Relaxed surfaces of CuNiPdO4 (Imma)

Miller indices refer to the conventional cell with roughly a = 5.9 Å, b = 6.0 Å, c = 8.6 Å. A slab's termination, or an adsorbate's site, needn't be the most stable one. Unless it was free, the lattice is the bulk crystal's, which may come from another functional.

A (110) slab with Ni2Pd2O12 beyond the crystal's formula (8 Cu, 10 Ni, 44 O and 10 Pd atoms, net moment 4 μB), relaxed in r2SCAN:
72
Lattice="8.2731 0 0 0 8.5615 0 0 0 26.5746" pbc="T T F"
O 1.338 7.81 6.645
O 2.119 0.06 7.163
Pd 2.175 0.029 9.211
O 6.128 2.306 9.174
O 4.334 4.068 9.207
Pd 6.312 4.313 9.218
O 1.994 6.58 9.217
O 4.201 0.309 9.285
Ni 4.277 2.204 9.333
O 0.061 4.589 9.291
Ni 0.137 6.482 9.341
O 0.193 8.351 9.259
O 2.404 2.047 9.401
O 6.54 6.325 9.401
Cu 7.349 1.116 9.954
Cu 3.223 5.379 9.951
Pd 4.325 0.017 11.244
Ni 2.251 2.149 11.249
O 0.328 2.281 11.233
Ni 6.385 6.43 11.25
O 4.465 6.563 11.23
O 2.334 0.092 11.294
O 4.17 2.023 11.332
O 2.201 4.23 11.266
Pd 0.188 4.296 11.252
O 6.475 4.37 11.349
O 0.027 6.302 11.337
O 6.335 8.518 11.268
Cu 5.403 3.13 12.327
Cu 1.266 7.417 12.31
O 2.17 2.268 13.155
O 6.3 6.552 13.156
Pd 6.451 0 13.287
O 0.183 0.163 13.312
Ni 0.249 2.138 13.289
O 0.315 4.113 13.271
Pd 2.314 4.281 13.287
O 4.314 4.449 13.304
Ni 4.38 6.423 13.285
O 4.446 8.399 13.262
O 6.602 2.009 13.418
O 2.458 6.294 13.419
Cu 7.499 5.432 14.247
Cu 3.363 1.144 14.265
O 4.602 2.26 15.238
O 6.427 4.192 15.225
O 0.459 6.539 15.242
O 6.567 0.043 15.306
O 0.163 1.999 15.345
Ni 6.517 2.132 15.325
O 2.427 4.331 15.309
Pd 4.44 4.266 15.323
O 4.301 6.28 15.342
Ni 2.377 6.413 15.326
Pd 0.303 8.545 15.33
O 2.294 8.469 15.281
Cu 1.406 3.182 16.624
Cu 5.553 7.445 16.621
Ni 4.491 2.079 17.234
O 6.362 2.236 17.174
Ni 0.352 6.357 17.242
O 2.225 6.515 17.174
O 4.435 0.21 17.316
O 4.568 3.973 17.284
O 0.427 8.253 17.29
O 2.635 1.982 17.358
Pd 6.589 4.248 17.357
O 0.295 4.493 17.368
O 6.774 6.255 17.401
Pd 2.454 8.532 17.364
O 2.51 8.501 19.412
O 3.29 0.751 19.929

A (110) slab with NiPdO4 beyond the crystal's formula (4 Cu, 5 Ni, 20 O and 5 Pd atoms, net moment 4 μB), relaxed in r2SCAN:
34
Lattice="5.9528 0 0 -0.2039 5.9493 0 0 0 22.7919" pbc="T T F"
O 1.467 1.832 7.308
Pd 3.018 3.085 7.328
O 1.446 4.346 7.273
Ni 0.085 3.086 7.441
O 4.623 4.348 7.397
O 4.623 1.85 7.509
Cu 1.636 0.111 8.03
O 3.359 0.196 9.344
O 0.116 0.181 9.371
Ni 4.599 1.668 9.357
O 5.839 3.134 9.439
Pd 4.507 4.644 9.359
O 3.177 3.166 9.456
Cu 1.54 3.256 10.434
O 4.633 1.526 11.263
Pd 0.228 0.236 11.396
Ni 3.204 0.236 11.396
O 1.735 1.561 11.415
O 4.47 4.86 11.376
O 1.572 4.895 11.529
Cu 4.664 3.165 12.358
O 3.028 3.255 13.336
O 0.34 0.29 13.42
O 3.05 0.276 13.447
Pd 1.698 1.777 13.433
O 0.365 3.287 13.353
Ni 1.606 4.753 13.435
Cu 4.773 0.361 14.762
O 1.582 4.571 15.283
O 1.582 2.073 15.395
Ni 0.167 3.335 15.351
O 4.759 2.075 15.519
Pd 3.187 3.336 15.464
O 4.738 4.589 15.484

A (110) slab (10 Cu, 10 Ni, 40 O and 10 Pd atoms, net moment 10 μB), relaxed in r2SCAN:
70
Lattice="5.9528 0 0 0.4077 11.8986 0 0 0 24.6133" pbc="T T F"
Cu 3.562 7.326 7.857
O 0.389 9.088 8.127
O 0.21 3.095 8.177
Pd 1.757 4.353 8.156
O 0.218 5.633 8.153
O 3.395 5.588 8.249
O 3.565 9.088 8.226
Pd 1.946 10.37 8.174
O 0.417 11.622 8.205
O 3.37 3.095 8.277
Ni 4.812 4.346 8.309
Ni 5.003 10.37 8.326
O 3.566 11.593 8.393
Cu 0.423 7.366 8.944
Cu 0.216 1.412 8.992
O 1.871 1.35 10.232
Pd 3.241 2.843 10.243
O 2.026 7.319 10.238
Ni 3.529 11.77 10.246
O 4.574 1.337 10.268
O 4.596 4.328 10.312
O 1.936 4.351 10.324
Ni 3.31 5.806 10.27
O 4.746 7.285 10.29
Pd 3.412 8.812 10.274
O 2.11 10.309 10.347
O 4.777 10.292 10.321
Cu 0.287 4.225 11.324
Cu 0.482 10.165 11.344
O 3.148 0.02 12.157
O 3.324 5.966 12.232
Ni 1.723 1.312 12.294
Pd 4.702 1.314 12.293
O 3.194 2.644 12.265
O 0.43 5.926 12.348
Ni 1.901 7.258 12.319
Pd 4.875 7.257 12.32
O 3.374 8.602 12.265
O 0.658 11.867 12.349
O 0.3 2.605 12.381
O 0.476 8.55 12.456
Cu 3.337 4.345 13.29
Cu 3.55 10.304 13.27
O 4.831 1.285 14.324
Ni 0.314 2.764 14.344
O 1.688 4.219 14.29
O 4.98 4.242 14.302
O 5.003 7.233 14.345
O 1.922 10.16 14.266
O 5.208 10.176 14.293
Pd 0.62 11.656 14.339
O 1.598 1.251 14.375
Pd 0.383 5.727 14.37
O 1.753 7.22 14.381
Ni 0.503 8.699 14.367
Cu 3.408 7.158 15.621
Cu 3.201 1.205 15.669
O 0.465 8.876 16.22
Ni 4.765 4.224 16.304
O 0.255 5.475 16.336
Ni 4.982 10.099 16.288
O 0.229 2.982 16.364
O 3.414 5.475 16.436
O 3.615 8.847 16.409
Pd 2.085 10.099 16.44
O 0.467 11.381 16.388
O 3.406 2.937 16.46
Pd 1.867 4.217 16.457
O 3.643 11.38 16.487
Cu 0.062 1.245 16.757

A (110) slab with Ni2Pd4O8 beyond the crystal's formula (8 Cu, 10 Ni, 40 O and 12 Pd atoms, net moment 12 μB), relaxed in r2SCAN:
70
Lattice="5.9528 0 0 0.4077 11.8986 0 0 0 26.6799" pbc="T T F"
O 0.341 3.083 8.747
Pd 1.644 1.48 8.836
Pd 1.741 4.434 9.128
O 0.228 5.695 9.064
O 6.247 9.154 9.053
O 0.43 11.87 9.057
Ni 4.819 4.307 9.242
O 3.401 9.155 9.221
Pd 1.838 10.4 9.175
Ni 4.872 10.487 9.212
O 3.092 2.892 9.319
O 3.296 11.796 9.347
O 3.341 5.592 9.365
Cu 6.194 7.423 9.72
Cu 0.122 1.062 10.642
O 4.797 7.326 11.136
O 4.551 4.256 11.217
Ni 3.356 5.792 11.182
O 2.126 7.301 11.247
Pd 3.439 8.838 11.177
O 4.75 10.37 11.207
O 1.841 4.329 11.302
Pd 3.135 2.844 11.361
O 2.089 10.328 11.356
Ni 3.417 11.782 11.384
O 4.429 1.28 11.512
O 1.722 1.374 11.663
Cu 0.229 4.164 12.319
Cu 0.419 10.221 12.291
O 3.42 5.97 13.085
Ni 1.98 7.251 13.139
Pd 4.982 7.262 13.164
O 3.525 8.631 13.197
O 0.452 5.838 13.28
O 0.562 8.555 13.261
O 3.062 0.015 13.419
O 3.172 2.732 13.4
Ni 1.645 1.319 13.541
Pd 4.595 1.308 13.516
O 0.507 11.838 13.483
O 0.205 2.6 13.595
Cu 3.395 4.406 14.361
Cu 3.612 10.247 14.389
O 1.903 7.196 15.017
O 5.148 7.29 15.168
Pd 0.49 5.726 15.319
Ni 0.615 8.687 15.296
O 1.943 10.141 15.324
O 1.498 1.269 15.433
O 1.783 4.241 15.378
O 4.78 1.244 15.544
Ni 0.269 2.778 15.498
O 5.026 4.314 15.463
O 5.234 10.099 15.473
Pd 0.593 11.63 15.503
Cu 3.502 7.508 16.038
Cu 3.383 1.147 16.96
O 0.284 2.978 17.315
O 0.736 8.673 17.333
Ni 4.757 4.263 17.438
O 0.532 5.678 17.361
Ni 5.112 9.982 17.468
Pd 2.194 10.068 17.505
O 0.63 11.314 17.459
O 3.396 2.876 17.615
Pd 1.883 4.136 17.552
O 3.601 8.599 17.623
O 3.738 11.315 17.627
Pd 1.98 7.09 17.844
O 3.283 5.487 17.933

A (110) slab with Ni4Pd2O10 beyond the crystal's formula (8 Cu, 12 Ni, 42 O and 10 Pd atoms, net moment 12 μB), relaxed in r2SCAN:
72
Lattice="5.9528 0 0 0.4077 11.8986 0 0 0 26.6799" pbc="T T F"
O 2.229 8.957 7.582
Ni 2.974 7.53 8.306
O 0.166 3.134 9.129
Pd 1.715 4.445 9.091
O 3.284 5.831 9.148
O 3.33 3.216 9.171
Ni 4.754 4.45 9.235
O 6.122 5.685 9.162
O 0.544 11.434 9.215
Pd 2.059 10.088 9.277
O 3.644 11.387 9.383
O 0.437 8.93 9.461
O 3.678 8.872 9.524
Ni 5.096 10.214 9.473
Cu 0.259 1.363 9.867
Cu 0.42 7.232 10.216
O 1.868 1.384 11.126
Pd 3.222 2.89 11.135
O 4.536 1.35 11.153
O 4.568 4.41 11.223
Ni 3.552 11.748 11.218
O 1.942 4.446 11.26
Ni 3.305 5.824 11.313
O 2.17 10.309 11.382
O 4.733 7.183 11.49
O 2.052 7.255 11.453
Pd 3.451 8.75 11.474
O 4.813 10.225 11.465
Cu 0.271 4.318 12.267
Cu 0.539 10.108 12.434
O 3.129 0.083 13.113
O 0.256 0.017 13.211
Ni 1.708 1.379 13.183
Pd 4.7 1.374 13.175
O 3.194 2.701 13.159
O 0.288 2.665 13.275
O 3.336 5.906 13.404
O 0.43 5.869 13.521
Ni 1.916 7.191 13.497
Pd 4.877 7.196 13.505
O 3.368 8.553 13.469
O 0.495 8.487 13.567
Cu 3.493 10.36 14.246
Cu 3.353 4.253 14.413
O 1.572 1.315 15.227
O 4.844 1.387 15.19
O 5.172 10.244 15.215
Pd 0.581 11.719 15.206
O 1.862 10.159 15.298
Ni 0.319 2.746 15.367
O 1.682 4.125 15.42
O 5.009 4.16 15.457
Pd 0.402 5.68 15.545
O 5.041 7.22 15.527
Ni 0.48 8.72 15.462
O 1.756 7.186 15.554
Cu 3.204 1.338 16.464
Cu 3.365 7.207 16.813
Ni 4.888 10.255 17.207
O 3.595 11.539 17.219
O 6.307 11.597 17.156
O 0.388 9.082 17.297
Ni 4.823 4.121 17.445
Pd 1.973 10.38 17.403
O 0.34 2.739 17.532
O 3.455 2.886 17.518
O 0.294 5.354 17.509
O 3.488 9.035 17.465
Pd 1.909 4.126 17.588
O 3.458 5.436 17.551
Ni 0.65 1.04 18.374
O 1.803 11.512 19.098

A (110) slab with Ni4Pd4O20 beyond the crystal's formula (6 Cu, 10 Ni, 44 O and 10 Pd atoms, net moment 3.6 μB), relaxed in r2SCAN:
70
Lattice="5.9528 0 0 -0.4077 11.8986 0 0 0 26.5746" pbc="T T F"
O 1.76 8.782 6.548
O 2.829 8.902 7.147
O 1.354 1.904 8.994
O 1.349 4.323 9.104
O 1.161 10.146 9.081
Pd 2.907 3.035 9.189
O 1.179 7.724 9.192
Pd 2.737 8.993 9.207
Ni -0.001 3.046 9.253
O 4.524 4.29 9.277
Ni -0.177 9.001 9.314
O 4.338 10.285 9.313
O 4.546 1.778 9.427
O 4.357 7.777 9.449
Cu 1.238 6.009 9.842
O 5.836 3.08 11.241
Pd 4.498 4.596 11.236
O -0.141 6.113 11.232
O 5.897 0.311 11.344
Ni 4.574 1.655 11.292
O 3.231 3.035 11.318
Ni 4.364 7.615 11.283
O 2.944 9.105 11.313
O 5.589 9.099 11.321
Pd 4.259 10.606 11.283
O 3.364 0.244 11.447
O 3.156 6.098 11.354
Cu 1.54 3.203 12.247
Cu 1.306 9.218 12.282
O 4.605 1.575 13.232
O 4.537 4.812 13.248
O 4.452 7.439 13.186
Pd 0.189 0.27 13.322
Ni 3.191 0.272 13.317
O 1.668 1.609 13.327
O 1.6 4.846 13.342
Ni 3.014 6.149 13.258
Pd 0.063 6.151 13.252
O 1.523 7.522 13.254
O 4.274 10.797 13.321
O 1.345 10.881 13.388
Cu 4.665 3.218 14.327
Cu 4.491 9.102 14.292
O 2.84 6.177 15.127
O 3.049 0.323 15.221
O 0.308 6.11 15.231
O 0.394 0.308 15.343
Pd 1.707 1.825 15.339
O 0.369 3.341 15.334
O 2.974 3.386 15.256
Ni 1.63 4.766 15.282
Pd 1.538 7.714 15.291
O 0.208 9.221 15.253
O 2.853 9.215 15.261
Ni 1.433 10.704 15.291
Cu 4.967 0.412 16.733
O 1.659 4.643 17.147
O 1.441 10.543 17.126
O 1.681 2.131 17.298
Ni 0.253 3.375 17.322
O 1.459 8.034 17.262
Ni 0.021 9.319 17.261
Pd 3.298 3.387 17.385
Pd 3.06 9.326 17.367
O 4.618 10.596 17.382
O 4.855 2.098 17.471
O 4.637 8.173 17.493
O 4.851 4.517 17.58
O 2.968 9.417 19.427
O 4.037 9.537 20.027
